Relaxed structures from a DFT study of these cases:
- pseudomorphic Os on Zr(0001)
- Os (P63/mmc)

They can include metastable forms and reference structures, such as a clean host or a free molecule. Learned potentials proposed many of the starting structures, and made any amorphous part.

Whole layers (OsZr8, net moment 1 μB), relaxed in r2SCAN+rVV10 with the first 2 atoms held:
9
Lattice="3.2337 0 0 1.6168 2.8005 0 0 0 40" pbc="T T F"
Zr 0 0 2
Zr 3.234 1.867 4.569
Zr 3.234 0.002 7.174
Zr 3.234 1.871 9.735
Zr 3.234 0.005 12.307
Zr 3.234 1.873 14.88
Zr 3.234 0.007 17.399
Zr 3.234 1.874 20.219
Os 3.234 0.007 21.983

Whole layers (OsZr8, net moment 1 μB), relaxed in r2SCAN+rVV10 with the first 2 atoms held:
9
Lattice="3.2337 0 0 1.6168 2.8005 0 0 0 40" pbc="T T F"
Zr 0 0 2
Zr 3.234 1.867 4.569
Zr 1.617 2.797 7.174
Zr 3.233 1.861 9.734
Zr 1.616 2.791 12.311
Zr 3.233 1.855 14.874
Zr 1.616 2.787 17.407
Zr 3.233 1.852 20.205
Os 1.616 0.918 21.973

Whole layers (OsZr8), relaxed in PBEsol with the first 2 atoms held:
9
Lattice="3.1849 0 0 1.5924 2.7582 0 0 0 39.3964" pbc="T T F"
Zr 0 0 1.97
Zr 3.185 1.839 4.5
Zr 0.001 0.002 7.084
Zr 3.188 1.844 9.648
Zr 0.004 0.006 12.207
Zr 3.189 1.845 14.754
Zr 0.004 0.007 17.287
Zr 3.189 1.846 20.024
Os 1.597 0.926 21.808

Whole layers (OsZr8), relaxed in rev-vdW-DF2 with the first 2 atoms held:
9
Lattice="3.2066 0 0 1.6033 2.777 0 0 0 39.6648" pbc="T T F"
Zr 0 0 1.983
Zr 3.207 1.851 4.531
Zr 3.204 0.004 7.129
Zr 3.201 1.86 9.708
Zr 3.198 0.011 12.283
Zr 3.195 1.864 14.846
Zr 3.194 0.015 17.395
Zr 3.192 1.866 20.145
Os 1.589 0.94 21.939

Whole layers (OsZr8, net moment 0.3 μB), relaxed in RPBE with the first 2 atoms held:
9
Lattice="3.2599 0 0 1.63 2.8232 0 0 0 40.324" pbc="T T F"
Zr 0 0 2.016
Zr 3.26 1.882 4.606
Zr 1.629 2.822 7.24
Zr 3.259 1.88 9.842
Zr 1.628 2.82 12.45
Zr 3.258 1.88 15.049
Zr 4.887 2.82 17.617
Zr 3.257 1.879 20.446
Os 1.627 0.937 22.233

Whole layers (Os2Zr8, net moment 3.2 μB), relaxed in r2SCAN+rVV10 with the first 2 atoms held:
10
Lattice="3.2337 0 0 1.6168 2.8005 0 0 0 40" pbc="T T F"
Zr 0 0 2
Zr 3.234 1.867 4.569
Zr 0.003 0.004 7.167
Zr 3.24 1.874 9.74
Zr 0.008 0.009 12.302
Zr 3.243 1.878 14.859
Zr 0.011 0.013 17.454
Zr 3.247 1.88 20.012
Os 1.637 0.948 22.205
Os 0.019 0.014 23.879

Whole layers (Os2Zr8), relaxed in PBEsol with the first 2 atoms held:
10
Lattice="3.1849 0 0 1.5924 2.7582 0 0 0 39.3964" pbc="T T F"
Zr 0 0 1.97
Zr 3.185 1.839 4.5
Zr 0.001 0.001 7.083
Zr 3.186 1.841 9.654
Zr 0.001 0.002 12.196
Zr 3.186 1.841 14.754
Zr 0.002 0.002 17.317
Zr 3.186 1.84 19.874
Os 1.594 0.921 21.941
Os 3.186 1.84 23.736

Whole layers (Os2Zr8), relaxed in rev-vdW-DF2 with the first 2 atoms held:
10
Lattice="3.2066 0 0 1.6033 2.777 0 0 0 39.6648" pbc="T T F"
Zr 0 0 1.983
Zr 3.207 1.851 4.531
Zr 1.607 2.774 7.129
Zr 3.212 1.846 9.717
Zr 1.61 2.77 12.275
Zr 3.214 1.842 14.849
Zr 1.611 2.766 17.428
Zr 3.214 1.839 20.003
Os 1.611 0.912 22.075
Os 3.214 1.838 23.884

Whole layers (Os2Zr8, net moment 0.3 μB), relaxed in RPBE with the first 2 atoms held:
10
Lattice="3.2599 0 0 1.63 2.8232 0 0 0 40.324" pbc="T T F"
Zr 0 0 2.016
Zr 3.26 1.882 4.606
Zr 1.63 2.823 7.238
Zr 3.26 1.881 9.85
Zr 1.63 2.822 12.444
Zr 3.26 1.88 15.046
Zr 1.63 2.821 17.653
Zr 3.26 1.881 20.284
Os 1.63 0.939 22.354
Os 3.26 1.88 24.148

Whole layers (Os2Zr8, net moment 1.6 μB), relaxed in r2SCAN+rVV10 with the first 2 atoms held:
10
Lattice="3.2337 0 0 1.6168 2.8005 0 0 0 40" pbc="T T F"
Zr 0 0 2
Zr 3.234 1.867 4.569
Zr 1.617 2.798 7.169
Zr 3.235 1.863 9.739
Zr 1.62 2.795 12.305
Zr 3.239 1.861 14.862
Zr 1.625 2.793 17.441
Zr 3.244 1.86 20.031
Os 1.628 0.926 22.135
Os 3.245 1.86 23.773

Whole layers (Os3Zr8, net moment 0.7 μB), relaxed in r2SCAN+rVV10 with the first 2 atoms held:
11
Lattice="3.2337 0 0 1.6168 2.8005 0 0 0 40" pbc="T T F"
Zr 0 0 2
Zr 3.234 1.867 4.569
Zr 3.234 0.002 7.17
Zr 3.234 1.875 9.74
Zr 3.234 0.01 12.302
Zr 3.235 1.877 14.869
Zr 3.235 0.018 17.437
Zr 3.235 1.839 20.052
Os 1.618 0.817 22.058
Os 3.235 1.158 23.96
Os 1.618 2.228 25.57

Whole layers (Os3Zr8, net moment 1.2 μB), relaxed in r2SCAN+rVV10 with the first 2 atoms held:
11
Lattice="3.2337 0 0 1.6168 2.8005 0 0 0 40" pbc="T T F"
Zr 0 0 2
Zr 3.234 1.867 4.569
Zr 0.001 0.002 7.169
Zr 3.235 1.87 9.739
Zr 3.236 0.005 12.301
Zr 3.236 1.874 14.866
Zr 3.236 0.009 17.433
Zr 3.237 1.879 20.043
Os 1.621 0.947 22.021
Os 3.238 1.882 23.896
Os 1.621 0.949 25.512

Whole layers (Os3Zr8), relaxed in PBEsol with the first 2 atoms held:
11
Lattice="3.1849 0 0 1.5924 2.7582 0 0 0 39.3964" pbc="T T F"
Zr 0 0 1.97
Zr 3.185 1.839 4.5
Zr 1.593 2.756 7.082
Zr 3.185 1.836 9.656
Zr 1.593 2.754 12.2
Zr 3.186 1.833 14.754
Zr 1.593 2.752 17.326
Zr 3.186 1.832 19.876
Os 1.593 0.915 21.922
Os 3.186 1.834 23.841
Os 1.593 0.914 25.606

Whole layers (Os3Zr8), relaxed in rev-vdW-DF2 with the first 2 atoms held:
11
Lattice="3.2066 0 0 1.6033 2.777 0 0 0 39.6648" pbc="T T F"
Zr 0 0 1.983
Zr 3.207 1.851 4.531
Zr 3.207 0.004 7.128
Zr 3.207 1.859 9.719
Zr 3.207 0.01 12.278
Zr 3.207 1.863 14.846
Zr 3.207 0.012 17.435
Zr 3.207 1.862 20.003
Os 1.604 0.937 22.051
Os 3.207 1.862 23.983
Os 1.604 0.936 25.756

Whole layers (Os3Zr8), relaxed in rev-vdW-DF2 with the first 2 atoms held:
11
Lattice="3.2066 0 0 1.6033 2.777 0 0 0 39.6648" pbc="T T F"
Zr 0 0 1.983
Zr 3.207 1.851 4.531
Zr 1.607 2.776 7.128
Zr 3.214 1.839 9.716
Zr 1.612 2.773 12.28
Zr 3.217 1.835 14.849
Zr 1.616 2.716 17.427
Zr 3.22 1.951 20.029
Os 1.617 1.769 22.174
Os 3.221 2.72 24.104
Os 1.618 1.761 25.891

Whole layers (Os3Zr8, net moment 0.3 μB), relaxed in RPBE with the first 2 atoms held:
11
Lattice="3.2599 0 0 1.63 2.8232 0 0 0 40.324" pbc="T T F"
Zr 0 0 2.016
Zr 3.26 1.882 4.606
Zr 3.26 0.001 7.238
Zr 3.26 1.884 9.848
Zr 3.26 0.003 12.443
Zr 3.26 1.885 15.043
Zr 3.26 0.004 17.65
Zr 3.259 1.885 20.291
Os 1.628 0.945 22.305
Os 3.258 1.886 24.228
Os 1.629 0.945 25.971

Whole layers (Os3Zr8, net moment 3.3 μB), relaxed in r2SCAN+rVV10 with the first 2 atoms held:
11
Lattice="3.2337 0 0 1.6168 2.8005 0 0 0 40" pbc="T T F"
Zr 0 0 2
Zr 3.234 1.867 4.569
Zr 3.233 0.001 7.169
Zr 3.234 1.868 9.74
Zr 0 0.001 12.302
Zr 3.235 1.866 14.868
Zr 1.62 2.798 17.435
Zr 3.238 1.862 20.045
Os 1.622 0.927 22.023
Os 3.239 1.86 23.898
Os 1.623 0.926 25.515

Whole layers (Os3Zr8, net moment 3.2 μB), relaxed in r2SCAN+rVV10 with the first 2 atoms held:
11
Lattice="3.2337 0 0 1.6168 2.8005 0 0 0 40" pbc="T T F"
Zr 0 0 2
Zr 3.234 1.867 4.569
Zr 3.231 0.007 7.172
Zr 3.229 1.877 9.741
Zr 3.227 0.021 12.308
Zr 3.226 1.887 14.875
Zr 4.842 2.793 17.435
Zr 3.226 2.027 20.056
Os 1.609 1.712 22.121
Os 3.226 2.699 24.015
Os 1.609 1.721 25.638

Whole layers (OsZr8, net moment 1.7 μB), relaxed in r2SCAN+rVV10 with the first 2 atoms held:
9
Lattice="3.2337 0 0 1.6168 2.8005 0 0 0 40" pbc="T T F"
Zr 0 0 2
Zr 3.234 1.867 4.569
Zr 0 0 7.167
Zr 3.234 1.867 9.739
Zr 0 0 12.299
Zr 3.234 1.867 14.861
Zr 0 0 17.486
Os 3.234 1.867 19.515
Zr 1.617 2.8 21.401

Whole layers (OsZr8, net moment 0.3 μB), relaxed in r2SCAN+rVV10 with the first 2 atoms held:
9
Lattice="3.2337 0 0 1.6168 2.8005 0 0 0 40" pbc="T T F"
Zr 0 0 2
Zr 3.234 1.867 4.569
Zr 1.617 2.8 7.168
Zr 3.234 1.867 9.74
Zr 1.617 2.8 12.296
Zr 3.234 1.866 14.869
Zr 1.617 2.8 17.489
Os 3.234 1.867 19.514
Zr 1.617 0.933 21.433

Whole layers (OsZr8), relaxed in PBEsol with the first 2 atoms held:
9
Lattice="3.1849 0 0 1.5924 2.7582 0 0 0 39.3964" pbc="T T F"
Zr 0 0 1.97
Zr 3.185 1.839 4.5
Zr 0 0 7.082
Zr 3.185 1.839 9.654
Zr 0 0 12.2
Zr 3.185 1.839 14.752
Zr 0 0 17.36
Os 3.185 1.839 19.435
Zr 0 0 21.315

Whole layers (OsZr8), relaxed in rev-vdW-DF2 with the first 2 atoms held:
9
Lattice="3.2066 0 0 1.6033 2.777 0 0 0 39.6648" pbc="T T F"
Zr 0 0 1.983
Zr 3.207 1.851 4.531
Zr 0 0 7.128
Zr 3.207 1.851 9.715
Zr 0 0 12.276
Zr 3.207 1.851 14.845
Zr 0.001 0 17.461
Os 3.207 1.851 19.547
Zr 0 0 21.439

Whole layers (OsZr8, net moment 0.6 μB), relaxed in RPBE with the first 2 atoms held:
9
Lattice="3.2599 0 0 1.63 2.8232 0 0 0 40.324" pbc="T T F"
Zr 0 0 2.016
Zr 3.26 1.882 4.606
Zr 0 0 7.236
Zr 3.26 1.882 9.847
Zr 0 0 12.442
Zr 3.26 1.882 15.038
Zr 0.001 0 17.697
Os 3.262 1.882 19.775
Zr 1.633 2.823 21.662
